Relaxed crystal structures

Na2Sn2S3 (C2/m), relaxed in HSE06+D3:
{"group": "C2/m", "cell": {"a": 13.082, "b": 3.744, "c": 7.016, "beta": 97.82}, "sites": [["Na", "4i", 0.3686, 0, 0.1166], ["Sn", "4i", 0.1135, 0, 0.3425], ["S", "2a", 0, 0, 0], ["S", "4i", 0.2662, 0, 0.7408]]}

Sn2S3 (Pnma), relaxed in HSE06+D3:
{"group": "Pnma", "cell": {"a": 8.681, "b": 3.737, "c": 13.72}, "sites": [["Sn", "4c", 0.1673, 0.25, 0.052], ["Sn", "4c", 0.4945, 0.75, 0.17], ["S", "4c", 0.9814, 0.75, 0.108], ["S", "4c", 0.3425, 0.75, 0.9937], ["S", "4c", 0.2924, 0.25, 0.2143]]}

SnS (Pnma), relaxed in HSE06+D3:
{"group": "Pnma", "cell": {"a": 10.962, "b": 3.937, "c": 4.273}, "sites": [["Sn", "4c", 0.1167, 0.25, 0.1185], ["S", "4c", 0.852, 0.25, 0.4802]]}

SnS2 (C2/m), relaxed in HSE06+D3:
{"group": "C2/m", "cell": {"a": 12.992, "b": 3.722, "c": 9.746, "beta": 117.3}, "sites": [["Sn", "2a", 0, 0, 0], ["Sn", "4i", 0.5248, 0, 0.6844], ["S", "4i", 0.1299, 0, 0.8629], ["S", "4i", 0.3843, 0, 0.8163], ["S", "4i", 0.6475, 0, 0.5528]]}

SnS2 (Pmmn), relaxed in HSE06+D3:
{"group": "Pmmn", "origin": 2, "cell": {"a": 23.711, "b": 3.62, "c": 6.158}, "sites": [["Sn", "4f", 0.0622, 0.25, 0.0905], ["Sn", "4f", 0.1832, 0.75, 0.2967], ["S", "4f", -0.0017, 0.75, 0.2477], ["S", "4f", 0.1189, 0.25, 0.439], ["S", "4f", 0.128, 0.75, 0.9433], ["S", "2b", 0.25, 0.75, 0.5912], ["S", "2a", 0.25, 0.25, 0.0926]]}

SnS2 (Pc), relaxed in HSE06+D3:
{"group": "Pc", "cell": {"a": 3.655, "b": 6.133, "c": 23.966, "beta": 95.4}, "sites": [["Sn", "2a", 0, 0.049, 0], ["Sn", "2a", 0.072, 0.3309, 0.7459], ["Sn", "2a", 0.4266, 0.2424, 0.878], ["Sn", "2a", 0.5752, 0.1312, 0.6232], ["S", "2a", 0.0355, 0.291, 0.5613], ["S", "2a", 0.1256, 0.0155, 0.1887], ["S", "2a", 0.3643, 0.4376, 0.3163], ["S", "2a", 0.4641, 0.1065, 0.4374], ["S", "2a", 0.5391, 0.2075, 0.0638], ["S", "2a", 0.5799, 0.4771, 0.6828], ["S", "2a", 0.879, 0.0593, 0.817], ["S", "2a", 0.9646, 0.3919, 0.942]]}
